Relaxed crystal structures

SmMo6S8 (R-3), relaxed in r2SCAN:
{"group": "R-3", "cell": {"a": 9.147, "c": 11.426}, "sites": [["Sm", "3a", 0, 0, 0], ["Mo", "18f", 0.0168, 0.1749, 0.4033], ["S", "6c", 0, 0, 0.2412], ["S", "18f", 0.0001, 0.6232, 0.7492]]}
